Relaxed structures from a DFT study of Si on N's site at the prismatic stacking fault on (11-20) in AlN (P63mc)

They can include metastable forms and reference structures, such as a clean host or a free molecule. Learned potentials proposed many of the starting structures, and made any amorphous part.

A guest at one site (Al120N119Si, charge -1), relaxed in r2SCAN:
240
Lattice="9.9579 0 0 0 10.7633 0 -2.4895 0 23.4933" pbc="T T T"
Al 0 0.906 0.706
N 3.083 0.905 0.698
Al 4.981 0.906 0.713
N 8.061 0.904 0.708
N 0.592 4.499 0.699
Al 2.49 4.5 0.697
N 5.572 4.498 0.704
Al 7.47 4.496 0.709
Al 0.001 6.29 0.71
N 3.082 6.29 0.705
Al 4.981 6.289 0.713
N 8.061 6.288 0.711
N 0.592 9.878 0.705
Al 2.492 9.878 0.708
N 5.571 9.877 0.71
Al 7.47 9.875 0.713
N 0.593 1.813 2.242
Al 2.492 1.815 2.237
N 3.084 3.606 2.236
N 5.575 1.812 2.251
Al 7.471 1.81 2.258
Al 0.001 3.605 2.253
Al 4.983 3.604 2.259
N 8.062 3.602 2.255
N 0.593 7.194 2.253
Al 2.493 7.197 2.255
N 5.573 7.193 2.257
Al 7.472 7.19 2.264
Al 0.003 8.985 2.262
N 3.084 8.987 2.256
Al 4.983 8.984 2.267
N 8.063 8.982 2.261
Al 0.002 0.917 3.796
N 3.091 0.918 3.766
Al 4.987 0.916 3.807
N 8.063 0.914 3.799
N 0.593 4.51 3.79
Al 2.492 4.519 3.778
N 5.577 4.508 3.798
Al 7.473 4.504 3.812
Al 0.004 6.3 3.812
N 3.084 6.311 3.8
Al 4.985 6.3 3.817
N 8.064 6.297 3.811
N 0.595 9.888 3.804
Al 2.496 9.896 3.808
N 5.576 9.886 3.809
Al 7.475 9.885 3.816
N 0.604 1.817 5.328
Al 2.505 1.832 5.296
N 5.574 1.818 5.346
N 3.085 3.63 5.306
Al 7.468 1.815 5.357
Al 0.006 3.61 5.351
Al 4.986 3.615 5.36
N 8.067 3.607 5.356
N 0.597 7.204 5.353
Al 2.498 7.234 5.351
N 5.58 7.2 5.36
Al 7.476 7.199 5.369
Al 0.01 8.991 5.367
N 3.09 9.015 5.356
Al 4.987 8.992 5.373
N 8.068 8.99 5.361
N 3.101 0.934 6.822
Al 2.491 4.606 6.824
Al -0.012 0.889 6.864
Al 5.01 0.915 6.922
N 8.073 0.897 6.875
N 0.592 4.528 6.878
N 5.59 4.512 6.897
Al 7.475 4.521 6.911
Al 0.005 6.311 6.916
Al 4.989 6.3 6.924
N 8.067 6.317 6.918
N 3.095 6.377 6.889
N 0.612 9.873 6.915
Al 2.513 9.907 6.931
N 5.576 9.873 6.924
Al 7.474 9.883 6.922
Al 2.393 1.967 8.213
N 3.111 3.724 8.276
N 0.513 1.828 8.37
N 5.716 1.811 8.407
Al 0.003 3.618 8.447
Al 7.586 1.83 8.457
Al 4.986 3.556 8.452
N 8.087 3.64 8.455
N 0.617 7.18 8.477
Al 2.515 7.21 8.508
N 5.587 7.188 8.485
Al 7.483 7.21 8.494
Al 0.033 8.968 8.489
N 3.1 9.02 8.503
Al 4.992 8.983 8.507
N 8.096 8.989 8.465
Al 0.161 0.936 10.037
Al 5.287 0.975 10.044
N 8.14 0.973 10.024
Al 2.542 4.273 10.021
N 0.618 4.4 9.999
N 5.586 4.416 9.988
Al 7.482 4.487 9.996
Al 0.044 6.257 10.001
N 3.101 6.296 9.998
Al 4.982 6.261 10
N 8.094 6.338 10.005
N 0.617 9.807 10.023
N 5.647 9.823 10.013
Al 7.54 9.872 10.009
Al 2.517 9.982 10.031
Si 3.095 1.653 10.29
N 8.079 4.401 11.809
Al 0.026 4.458 11.804
Al 4.987 4.464 11.805
Al 2.509 6.241 11.788
N 0.606 6.317 11.815
N 5.601 6.321 11.808
Al 7.493 6.261 11.807
N 8.089 9.734 11.81
Al -0.005 9.799 11.819
Al 5.012 9.89 11.813
N 5.742 0.896 11.913
Al 7.608 0.853 11.866
N 3.108 4.453 11.876
N 3.106 9.751 11.858
N 0.483 0.85 11.963
Al 2.359 0.749 12.163
N 5.578 3.573 13.345
Al 7.468 3.553 13.334
Al 0.01 7.16 13.339
Al 4.984 7.17 13.324
Al 7.465 8.918 13.335
Al -0.018 1.802 13.428
Al 5.002 1.777 13.353
N 8.078 1.788 13.414
Al 2.511 3.534 13.355
N 0.611 3.57 13.352
N 3.096 7.121 13.353
N 8.075 7.139 13.351
N 0.613 8.933 13.366
Al 2.505 8.881 13.365
N 5.577 8.952 13.351
N 3.103 1.755 13.528
N 5.575 0.877 14.937
Al 7.463 0.866 14.922
Al 0.007 4.471 14.897
N 3.085 4.452 14.925
Al 4.979 4.471 14.893
N 8.065 4.46 14.9
Al 2.497 6.236 14.897
Al 7.47 6.248 14.894
N 0.597 6.258 14.906
N 5.574 6.264 14.897
Al 0.005 9.847 14.902
N 3.082 9.826 14.925
N 8.063 9.837 14.897
Al 4.984 9.851 14.9
N 0.601 0.873 14.963
Al 2.498 0.857 15.02
Al 7.472 3.57 16.447
Al 0.003 7.156 16.446
Al 4.983 7.157 16.443
N 8.062 7.156 16.449
Al 7.472 8.949 16.446
Al -0.003 1.779 16.483
N 3.091 1.78 16.531
Al 4.986 1.78 16.47
N 8.06 1.777 16.473
N 0.592 3.57 16.46
Al 2.495 3.567 16.466
N 5.574 3.574 16.455
N 3.083 7.149 16.455
N 0.592 8.947 16.463
Al 2.491 8.937 16.464
N 5.574 8.95 16.458
N 0.591 0.879 18.032
Al 2.49 0.878 18.046
N 5.574 0.881 18.025
Al 7.469 0.882 18.013
N -1.897 4.474 18.003
Al 0.001 4.474 18.001
N 3.083 4.475 18.017
Al 4.981 4.474 18
N 0.592 6.265 18.008
Al 2.492 6.263 18.004
N 5.571 6.266 18.005
Al 7.47 6.266 17.998
N 3.081 9.849 18.016
N -1.898 9.852 18.004
Al 0.001 9.851 18.005
Al 4.982 9.853 18.003
N -1.899 1.789 19.561
Al -0.002 1.788 19.564
N 3.083 1.79 19.581
Al 4.981 1.787 19.562
N 0.591 3.58 19.557
Al 2.491 3.58 19.56
N 5.57 3.58 19.557
Al 7.469 3.581 19.551
N -1.898 7.169 19.551
Al 0 7.168 19.55
N 3.081 7.168 19.556
Al 4.98 7.168 19.55
N 0.591 8.958 19.561
Al 2.49 8.957 19.561
N 5.571 8.96 19.56
Al 7.469 8.96 19.552
N 0.591 0.892 21.111
Al 2.49 0.893 21.119
N 5.571 0.892 21.112
Al 7.468 0.894 21.106
N -1.899 4.486 21.099
Al 0 4.485 21.099
N 3.081 4.486 21.106
Al 4.979 4.485 21.102
N 0.591 6.276 21.104
Al 2.49 6.277 21.106
N 5.57 6.276 21.106
Al 7.469 6.277 21.101
N -1.899 9.866 21.102
Al 0 9.864 21.104
N 3.081 9.865 21.108
Al 4.98 9.864 21.105
N -1.898 1.801 22.649
Al 0 1.8 22.65
N 0.592 3.592 22.647
N -1.898 7.182 22.648
N 3.082 1.801 22.658
Al 4.98 1.799 22.656
Al 2.491 3.592 22.655
N 5.57 3.591 22.653
Al 7.468 3.593 22.65
Al 0.001 7.182 22.65
N 3.081 7.181 22.652
Al 4.98 7.18 22.654
N 0.592 8.972 22.654
Al 2.49 8.972 22.659
N 5.571 8.971 22.657
Al 7.469 8.973 22.654

A guest at one site (Al120N119Si, charge -1), relaxed in r2SCAN:
240
Lattice="9.9579 0 0 0 10.7633 0 -2.4895 0 23.4933" pbc="T T T"
Al -0.001 0.898 0.71
N 3.079 0.898 0.701
Al 4.978 0.898 0.716
N 8.058 0.896 0.706
N 0.589 4.49 0.694
Al 2.488 4.49 0.688
N 5.57 4.489 0.704
Al 7.467 4.487 0.708
Al -0.002 6.281 0.708
N 3.08 6.282 0.694
Al 4.979 6.281 0.713
N 8.058 6.279 0.708
N 0.589 9.87 0.706
Al 2.489 9.872 0.707
N 5.57 9.87 0.711
Al 7.467 9.868 0.715
Al -0.003 3.586 2.244
N 3.087 3.584 2.209
N 8.058 3.585 2.246
N 0.59 7.179 2.249
Al 2.489 7.184 2.244
N 3.08 8.975 2.246
N 0.591 1.796 2.253
Al 2.492 1.798 2.257
N 5.571 1.793 2.262
Al 7.469 1.793 2.264
Al 4.982 3.586 2.259
N 5.572 7.179 2.256
Al 7.469 7.175 2.267
Al 0 8.971 2.261
Al 4.98 8.972 2.267
N 8.06 8.968 2.258
Al 2.497 4.485 3.744
Al 0.007 0.897 3.813
N 3.082 0.906 3.799
Al 4.976 0.898 3.824
N 8.063 0.894 3.804
N 0.598 4.483 3.775
N 5.573 4.481 3.8
Al 7.465 4.479 3.808
Al 0.001 6.272 3.805
N 3.083 6.279 3.771
Al 4.985 6.273 3.812
N 8.061 6.273 3.809
N 0.592 9.868 3.804
Al 2.494 9.883 3.801
N 5.574 9.868 3.811
Al 7.47 9.867 3.816
Al -0.005 3.565 5.32
N 3.09 3.601 5.261
N 8.077 3.562 5.324
N 0.596 7.178 5.339
Al 2.497 7.207 5.309
N 3.094 8.968 5.313
N 0.609 1.78 5.365
Al 2.513 1.798 5.387
N 5.564 1.785 5.378
Al 7.464 1.785 5.366
Al 4.995 3.593 5.389
N 5.577 7.167 5.357
Al 7.467 7.174 5.369
Al -0.002 8.959 5.355
Al 4.988 8.958 5.367
N 8.059 8.967 5.358
Al 2.389 4.613 6.705
N 0.499 4.513 6.834
N 3.092 6.359 6.837
Al -0.004 0.84 6.891
N 3.091 0.784 6.871
Al 4.992 0.876 6.947
N 8.078 0.873 6.886
N 5.73 4.494 6.867
Al 7.597 4.499 6.897
Al 4.995 6.231 6.915
Al -0.009 6.301 6.908
N 8.076 6.324 6.927
N 0.599 9.814 6.915
Al 2.502 9.791 6.893
N 5.576 9.83 6.927
Al 7.468 9.858 6.923
Al 2.403 1.521 8.475
N 0.517 1.668 8.48
N 5.728 1.699 8.485
Al 7.595 1.772 8.486
Al 0.173 3.553 8.483
Si 3.136 3.59 8.507
Al 5.361 3.556 8.496
N 8.14 3.586 8.478
N 0.614 7.141 8.477
Al 2.511 7.135 8.479
N 5.574 7.134 8.478
Al 7.466 7.192 8.496
Al 0.013 8.921 8.487
N 3.09 8.925 8.46
Al 4.979 8.916 8.487
N 8.076 8.974 8.479
Al 0.006 0.826 10.033
N 3.104 0.762 10
Al 4.998 0.863 9.981
N 8.092 0.919 10.042
Al 7.628 4.507 10.041
Al 0.007 6.326 10.045
Al 4.985 6.253 10.018
N 8.088 6.4 10.046
N 0.606 9.726 10.046
Al 2.515 9.724 10.05
N 5.591 9.755 10.025
Al 7.481 9.84 10.022
N 0.477 4.466 10.091
N 5.752 4.45 10.078
N 3.084 6.474 10.121
Al 2.366 4.617 10.252
Al 2.513 0.843 11.797
N 0.617 0.927 11.828
N 5.574 0.945 11.811
Al 7.473 0.878 11.82
Al 5.016 4.512 11.831
Al 7.454 6.302 11.832
N 5.571 6.375 11.846
Al 0.011 9.839 11.842
Al 4.989 9.848 11.821
N 8.073 9.787 11.84
Al -0.011 4.549 11.89
N 8.083 4.476 11.888
N 0.627 6.39 11.861
Al 2.534 6.401 11.91
N 3.097 9.749 11.871
N 3.111 4.558 11.966
Al 0.011 1.815 13.328
N 3.085 1.791 13.328
Al 4.979 1.816 13.325
N 8.071 1.788 13.343
N 0.604 3.599 13.374
Al 2.497 3.587 13.378
N 5.58 3.595 13.364
Al 7.47 3.573 13.356
Al -0.004 7.212 13.376
Al 4.988 7.215 13.373
N 8.065 7.177 13.375
N 0.598 8.986 13.392
Al 2.489 8.968 13.406
N 5.587 8.993 13.375
Al 7.47 8.954 13.362
N 3.105 7.217 13.455
N 0.591 0.918 14.904
Al 2.49 0.909 14.897
N 5.57 0.918 14.899
Al 7.468 0.899 14.896
Al -0.001 4.494 14.919
N 3.082 4.481 14.946
Al 4.978 4.497 14.909
N 8.06 4.479 14.92
N 0.59 6.286 14.925
Al 2.49 6.271 14.942
N 5.574 6.286 14.922
Al 7.469 6.27 14.912
Al -0.004 9.893 14.919
N 3.084 9.89 14.938
Al 4.981 9.891 14.91
N 8.059 9.873 14.917
Al 4.979 1.805 16.449
Al -0.001 1.804 16.452
N 3.08 1.801 16.458
N 8.058 1.798 16.454
N 0.59 3.593 16.468
Al 2.488 3.59 16.475
N 5.57 3.595 16.463
Al 7.467 3.59 16.46
Al -0.001 7.186 16.464
N 3.08 7.186 16.484
Al 4.979 7.185 16.462
N 8.058 7.182 16.463
N 0.59 8.979 16.465
Al 2.49 8.979 16.469
N 5.568 8.979 16.461
Al 7.467 8.974 16.457
N 0.589 0.902 18.005
Al 2.488 0.902 18.004
N 5.567 0.903 18.004
Al 7.466 0.901 18.001
N -1.901 4.492 18.011
Al -0.003 4.492 18.009
N 3.079 4.493 18.022
Al 4.977 4.492 18.008
N 0.588 6.284 18.014
Al 2.488 6.284 18.02
N 5.569 6.284 18.014
Al 7.466 6.284 18.008
N -1.901 9.873 18.01
Al -0.003 9.875 18.009
N 3.079 9.876 18.019
Al 4.977 9.875 18.008
N -1.902 1.8 19.553
Al -0.002 1.8 19.553
N 3.078 1.8 19.557
Al 4.976 1.799 19.554
N 0.588 3.59 19.554
Al 2.487 3.591 19.562
N 5.567 3.591 19.557
Al 7.465 3.591 19.554
N -1.902 7.183 19.557
Al -0.003 7.183 19.557
N 3.078 7.184 19.566
Al 4.977 7.182 19.56
N 0.588 8.974 19.557
Al 2.487 8.975 19.562
N 5.567 8.974 19.558
Al 7.465 8.975 19.556
N 0.588 0.9 21.101
Al 2.487 0.901 21.107
N 5.567 0.9 21.103
Al 7.466 0.901 21.103
N -1.902 4.491 21.1
Al -0.003 4.49 21.099
N 3.078 4.491 21.107
Al 4.976 4.489 21.105
N 0.588 6.282 21.102
Al 2.487 6.283 21.111
N 5.567 6.281 21.107
Al 7.465 6.283 21.104
N -1.902 9.873 21.104
Al -0.003 9.873 21.105
N 3.078 9.873 21.109
Al 4.976 9.872 21.108
N -1.901 1.798 22.65
N 0.59 3.588 22.637
N 5.567 3.588 22.649
Al 7.465 3.59 22.648
N -1.901 7.182 22.649
Al -0.003 7.182 22.649
N 0.589 8.973 22.648
Al -0.001 1.798 22.652
N 3.078 1.798 22.654
Al 4.977 1.797 22.656
Al 2.488 3.59 22.655
N 3.079 7.182 22.655
Al 4.977 7.18 22.658
Al 2.488 8.973 22.659
N 5.568 8.971 22.654
Al 7.466 8.973 22.655

A guest at one site (Al120N119Si, charge -1), relaxed in r2SCAN:
240
Lattice="9.9579 0 0 0 10.7633 0 -2.4895 0 23.4933" pbc="T T T"
N 3.092 0.896 0.649
Al 0.002 0.899 0.688
Al 4.988 0.899 0.704
N 8.063 0.898 0.691
N 0.595 4.492 0.692
Al 2.495 4.498 0.687
N 5.577 4.492 0.699
Al 7.475 4.487 0.71
Al 0.005 6.284 0.706
N 3.086 6.289 0.693
Al 4.986 6.285 0.712
N 8.065 6.28 0.704
N 0.597 9.872 0.698
Al 2.498 9.874 0.704
N 5.576 9.869 0.707
Al 7.474 9.869 0.71
N 0.602 1.798 2.218
Al 2.501 1.8 2.181
N 5.58 1.797 2.244
Al 0.007 3.587 2.25
N 3.088 3.594 2.216
N 0.597 7.184 2.249
Al 2.499 7.199 2.248
N 3.087 8.984 2.249
Al 7.471 1.793 2.254
Al 4.99 3.588 2.257
N 8.067 3.587 2.254
N 5.579 7.183 2.256
Al 7.476 7.181 2.262
Al 0.013 8.976 2.261
Al 4.981 8.977 2.271
N 8.069 8.971 2.252
N 3.098 0.917 3.69
Al -0.002 0.884 3.767
Al 5.001 0.912 3.833
N 8.08 0.876 3.771
N 0.602 4.498 3.781
Al 2.502 4.525 3.753
N 5.583 4.485 3.8
Al 7.473 4.488 3.812
Al 0.003 6.277 3.8
N 3.1 6.285 3.763
Al 4.994 6.276 3.814
N 8.065 6.281 3.804
N 0.615 9.861 3.811
Al 2.52 9.879 3.84
N 5.568 9.866 3.823
Al 7.468 9.862 3.814
Al 2.4 1.929 5.129
N 0.506 1.841 5.274
N 5.731 1.817 5.317
N 3.098 3.68 5.285
Al 2.508 7.103 5.346
Al 0.001 8.927 5.341
N 3.099 8.86 5.331
N 8.082 8.946 5.334
Al 7.607 1.807 5.352
Al -0.001 3.629 5.356
Al 5.002 3.559 5.365
N 8.081 3.637 5.371
N 0.605 7.135 5.359
N 5.581 7.151 5.375
Al 7.475 7.168 5.373
Al 5.003 8.964 5.4
Al 0.216 0.886 6.931
Al 5.334 0.881 6.929
N 8.155 0.905 6.933
Al 2.517 4.446 6.926
N 0.613 4.466 6.931
N 5.569 4.458 6.933
Al 7.468 4.5 6.929
Al 0.018 6.26 6.931
N 3.085 6.258 6.935
Al 4.983 6.252 6.931
N 8.073 6.292 6.935
Al 2.402 9.599 6.925
N 0.507 9.743 6.933
N 5.733 9.788 6.932
Al 7.609 9.846 6.93
Si 3.094 0.921 6.951
N 5.733 1.812 8.545
Al 7.598 1.826 8.513
Al 5.001 3.542 8.504
Al -0.003 3.612 8.508
N 8.086 3.641 8.493
N 0.613 7.133 8.504
Al 2.508 7.134 8.524
N 5.588 7.148 8.49
Al 7.475 7.189 8.498
Al 0.003 8.912 8.529
N 3.108 8.877 8.529
Al 5.002 8.949 8.469
N 8.09 8.955 8.531
N 0.518 1.839 8.59
N 3.109 3.697 8.57
Al 2.397 1.973 8.757
Al 5.016 0.919 10.011
N 0.615 4.441 10.042
N 5.589 4.426 10.033
Al 7.476 4.492 10.022
Al 0.01 6.276 10.034
Al 4.999 6.279 10.024
N 8.075 6.343 10.033
N 0.631 9.807 10.023
N 5.572 9.807 10.013
Al 2.533 9.906 9.985
Al 7.471 9.865 10.021
Al -0.004 0.88 10.06
N 8.085 0.939 10.056
Al 2.51 4.548 10.066
N 3.109 6.36 10.076
N 3.121 1.031 10.158
N 5.602 0.946 11.841
Al 7.487 0.874 11.838
N 8.079 4.421 11.832
Al 0.015 4.49 11.833
Al 4.993 4.492 11.827
N 0.607 6.347 11.844
N 5.592 6.343 11.837
Al 7.484 6.275 11.828
Al 0.024 9.846 11.825
N 3.095 9.784 11.83
N 8.082 9.78 11.829
Al 4.986 9.87 11.815
N 0.605 0.932 11.862
Al 2.5 0.865 11.889
N 3.098 4.441 11.864
Al 2.505 6.295 11.856
Al 4.989 1.81 13.344
Al 7.474 3.561 13.342
Al 4.988 7.199 13.348
Al 2.498 8.944 13.35
Al 7.472 8.941 13.344
Al 0.003 1.809 13.356
N 3.097 1.786 13.389
N 8.073 1.782 13.361
N 0.603 3.59 13.359
Al 2.496 3.563 13.358
N 5.583 3.593 13.355
Al 0.002 7.195 13.356
N 3.099 7.171 13.38
N 8.071 7.162 13.362
N 0.607 8.969 13.365
N 5.582 8.978 13.353
N 0.595 0.9 14.913
Al 2.493 0.886 14.92
N 5.575 0.902 14.907
Al 7.471 0.884 14.903
Al 0.002 4.491 14.902
N 3.084 4.477 14.914
Al 4.982 4.492 14.9
N 8.063 4.474 14.901
N 0.595 6.28 14.909
Al 2.493 6.266 14.913
N 5.574 6.283 14.906
Al 7.47 6.264 14.903
Al 0.003 9.874 14.902
N 3.085 9.86 14.908
Al 4.983 9.876 14.898
N 8.063 9.857 14.902
Al 7.471 3.584 16.448
N 5.573 8.97 16.45
Al 7.472 8.965 16.448
Al 0.002 1.796 16.452
N 3.085 1.793 16.463
Al 4.983 1.796 16.45
N 8.062 1.792 16.45
N 0.594 3.587 16.452
Al 2.493 3.584 16.456
N 5.573 3.589 16.451
Al 0.003 7.177 16.451
N 3.084 7.174 16.458
Al 4.983 7.178 16.45
N 8.062 7.173 16.451
N 0.594 8.969 16.452
Al 2.493 8.966 16.452
N 0.594 0.895 17.998
Al 2.492 0.895 18.005
N 5.573 0.896 18.001
Al 7.47 0.895 17.997
N -1.896 4.486 17.998
Al 0.002 4.487 17.997
N 3.083 4.487 18.004
Al 4.982 4.487 17.999
N 0.593 6.279 18.001
Al 2.493 6.278 18.004
N 5.572 6.279 18.002
Al 7.471 6.278 17.999
N -1.896 9.866 17.999
Al 0.003 9.867 17.998
N 3.083 9.867 18.003
Al 4.982 9.868 17.999
N -1.896 1.797 19.542
Al 0.002 1.797 19.541
N 3.084 1.797 19.549
Al 4.982 1.796 19.548
N 0.593 3.588 19.543
N 5.572 3.588 19.548
Al 7.471 3.589 19.547
N -1.896 7.178 19.547
Al 0.003 7.179 19.548
N 0.594 8.969 19.547
N 5.572 8.969 19.548
Al 7.471 8.97 19.549
Al 2.493 3.589 19.551
N 3.083 7.179 19.551
Al 4.982 7.178 19.551
Al 2.492 8.97 19.553
N 0.595 0.897 21.08
Al 2.493 0.899 21.099
N 5.573 0.897 21.093
Al 7.47 0.898 21.091
N -1.896 4.49 21.091
Al 0.003 4.491 21.091
N 3.084 4.49 21.096
Al 4.982 4.488 21.1
N 0.594 6.281 21.093
Al 2.493 6.281 21.103
N 5.573 6.28 21.098
Al 7.471 6.282 21.099
N -1.896 9.87 21.094
Al 0.004 9.87 21.097
N 3.083 9.87 21.099
Al 4.982 9.868 21.101
N -1.895 1.801 22.63
Al 0.004 1.801 22.622
N 3.087 1.8 22.64
Al 4.983 1.798 22.646
N 0.595 3.593 22.631
Al 2.495 3.592 22.65
N 5.574 3.59 22.645
Al 7.472 3.592 22.644
N -1.895 7.181 22.643
Al 0.005 7.183 22.645
N 3.085 7.18 22.648
N 0.595 8.971 22.641
N 5.574 8.97 22.646
Al 7.473 8.972 22.649
Al 4.983 7.178 22.653
Al 2.494 8.972 22.655

A guest at one site (Al120N119Si, charge -1), relaxed in r2SCAN:
240
Lattice="9.9579 0 0 0 10.7633 0 -2.4895 0 23.4933" pbc="T T T"
Al 2.499 4.485 0.626
Al 0.011 0.898 0.705
N 3.084 0.905 0.693
Al 4.978 0.9 0.715
N 8.066 0.893 0.695
N 0.599 4.484 0.663
N 5.577 4.482 0.689
Al 7.469 4.478 0.698
Al 0.004 6.273 0.694
N 3.086 6.279 0.66
Al 4.987 6.274 0.701
N 8.064 6.272 0.697
N 0.595 9.869 0.693
Al 2.496 9.883 0.692
N 5.576 9.869 0.7
Al 7.473 9.867 0.705
N 3.095 3.599 2.134
Al -0.004 3.568 2.211
N 8.078 3.56 2.215
N 0.6 7.181 2.227
Al 2.499 7.206 2.199
N 5.58 7.169 2.245
Al 0 8.961 2.244
N 3.097 8.966 2.206
N 8.062 8.964 2.247
N 0.612 1.782 2.256
Al 2.517 1.797 2.285
N 5.565 1.787 2.268
Al 7.465 1.783 2.258
Al 4.998 3.596 2.278
Al 7.47 7.172 2.256
Al 4.991 8.96 2.257
Al 2.396 4.609 3.574
N 0.503 4.524 3.72
N 3.095 6.357 3.729
Al -0.002 0.847 3.785
N 3.096 0.773 3.773
Al 4.998 0.884 3.843
N 8.079 0.864 3.776
N 5.729 4.502 3.76
Al 7.604 4.489 3.796
Al 5 6.243 3.809
Al -0.003 6.312 3.801
N 8.079 6.318 3.813
N 0.602 9.818 3.803
Al 2.505 9.78 3.79
N 5.578 9.835 3.817
Al 7.472 9.849 3.816
Al 2.4 1.501 5.375
N 0.505 1.666 5.377
N 5.728 1.71 5.377
Al 7.605 1.756 5.376
Al 0.208 3.574 5.378
Si 3.1 3.584 5.385
Al 5.341 3.573 5.377
N 8.149 3.581 5.378
N 0.613 7.15 5.377
Al 2.518 7.114 5.377
N 5.567 7.143 5.378
Al 7.467 7.174 5.377
Al 0.017 8.945 5.376
N 3.084 8.927 5.376
Al 4.983 8.939 5.377
N 8.07 8.968 5.377
Al 4.998 0.874 6.907
Al 4.997 6.234 6.943
Al -0.006 6.304 6.949
N 8.078 6.326 6.94
N 5.578 9.827 6.937
Al 7.47 9.856 6.935
Al -0.003 0.836 6.963
N 3.096 0.776 6.976
N 8.079 0.87 6.976
N 0.501 4.517 7.036
N 5.73 4.495 6.995
Al 7.603 4.498 6.956
N 3.095 6.368 7.026
N 0.602 9.808 6.951
Al 2.504 9.785 6.96
Al 2.392 4.624 7.186
N 0.62 1.773 8.489
Al 2.518 1.817 8.465
N 5.573 1.779 8.479
Al 7.465 1.804 8.496
Al -0.005 3.543 8.545
Al 5 3.576 8.482
N 8.084 3.568 8.536
N 0.608 7.169 8.524
N 5.587 7.159 8.507
Al 7.47 7.192 8.502
Al 0 8.937 8.513
Al 4.992 8.938 8.502
N 3.106 8.974 8.544
N 8.07 8.971 8.504
N 3.105 3.605 8.617
Al 2.5 7.226 8.562
Al 0.018 0.896 10.014
Al 4.983 0.899 10.005
N 3.091 0.968 10.023
N 8.076 0.958 10.024
N 5.586 4.414 10.039
Al 7.473 4.478 10.026
Al 0.012 6.26 10.026
Al 4.991 6.268 10.022
N 8.077 6.331 10.024
N 0.605 9.808 10.027
N 5.588 9.809 10.022
Al 2.502 9.891 10.024
Al 7.48 9.872 10.016
N 0.609 4.405 10.063
Al 2.504 4.471 10.104
N 3.094 6.339 10.064
Al 2.502 0.908 11.819
Al 7.477 0.897 11.816
N 0.605 0.966 11.825
N 5.582 0.968 11.82
N 8.07 4.426 11.837
Al 0.003 4.492 11.843
Al 4.996 4.494 11.833
N 0.602 6.344 11.837
Al 2.499 6.289 11.848
N 5.588 6.346 11.831
Al 7.48 6.277 11.82
N 3.094 9.817 11.832
N 8.073 9.807 11.826
Al 0.01 9.877 11.821
Al 4.989 9.879 11.816
N 3.103 4.444 11.883
Al 0.001 1.818 13.339
Al 4.981 1.82 13.337
N 8.068 1.787 13.347
Al 7.469 3.567 13.345
Al -0.001 7.205 13.342
Al 4.983 7.205 13.34
N 8.067 7.173 13.349
N 0.6 8.985 13.349
Al 2.492 8.96 13.343
N 5.579 8.986 13.347
Al 7.469 8.952 13.337
N 3.09 1.792 13.354
N 0.599 3.596 13.362
Al 2.49 3.569 13.366
N 5.581 3.597 13.359
N 3.091 7.184 13.365
N 0.591 0.907 14.895
Al 2.489 0.892 14.897
N 5.57 0.908 14.894
Al 7.467 0.89 14.893
Al -0.002 4.5 14.9
N 3.081 4.486 14.912
Al 4.978 4.5 14.899
N 8.059 4.483 14.898
N 0.591 6.291 14.896
Al 2.489 6.276 14.903
N 5.57 6.291 14.897
Al 7.467 6.273 14.894
Al -0.002 9.881 14.894
N 3.081 9.867 14.9
Al 4.978 9.882 14.894
N 8.059 9.863 14.894
Al 0 1.8 16.442
N 3.08 1.797 16.445
Al 4.979 1.8 16.443
N 8.058 1.796 16.441
N 0.591 3.592 16.442
N 5.57 3.592 16.444
Al 7.468 3.588 16.442
Al -0.001 7.184 16.442
N 3.081 7.181 16.448
Al 4.979 7.183 16.444
N 8.058 7.179 16.441
N 0.59 8.976 16.441
Al 2.49 8.972 16.445
N 5.569 8.976 16.442
Al 7.468 8.971 16.441
Al 2.489 3.589 16.451
N 0.59 0.9 17.99
Al 2.489 0.899 17.996
N 5.569 0.9 17.992
Al 7.468 0.899 17.992
N -1.9 4.49 17.988
Al -0.001 4.491 17.986
N 3.081 4.49 17.996
Al 4.979 4.49 17.993
N 0.59 6.282 17.987
Al 2.49 6.282 17.996
N 5.569 6.282 17.992
Al 7.468 6.281 17.99
N -1.899 9.87 17.991
Al 0 9.872 17.991
N 3.08 9.871 17.994
Al 4.979 9.871 17.994
N -1.899 1.797 19.538
Al 0.001 1.798 19.541
N 3.08 1.797 19.543
Al 4.979 1.796 19.545
N 0.592 3.588 19.523
Al 2.49 3.59 19.544
N 5.57 3.588 19.537
Al 7.467 3.589 19.536
N -1.899 7.181 19.536
Al 0 7.182 19.536
N 3.081 7.181 19.541
Al 4.979 7.18 19.545
N 0.591 8.973 19.535
Al 2.49 8.973 19.546
N 5.57 8.972 19.54
Al 7.468 8.972 19.542
N 0.592 0.897 21.084
Al 2.491 0.898 21.099
N 5.571 0.896 21.089
Al 7.47 0.898 21.093
N -1.898 4.49 21.075
Al 0.001 4.49 21.067
N 3.084 4.489 21.086
Al 4.98 4.487 21.09
N 0.592 6.282 21.075
Al 2.492 6.281 21.094
N 5.571 6.28 21.089
Al 7.469 6.281 21.088
N -1.898 9.87 21.087
Al 0.002 9.872 21.088
N 3.082 9.87 21.091
Al 4.98 9.868 21.096
N -1.896 1.796 22.636
Al 0.006 1.797 22.642
N 3.084 1.793 22.645
Al 4.982 1.793 22.647
N 0.6 3.583 22.586
Al 2.496 3.587 22.642
N 5.571 3.585 22.629
Al 7.467 3.586 22.626
N -1.897 7.18 22.631
Al 0.003 7.185 22.625
N 3.085 7.179 22.637
Al 4.982 7.175 22.648
N 0.593 8.976 22.629
Al 2.493 8.972 22.649
N 5.573 8.968 22.64
Al 7.471 8.971 22.643
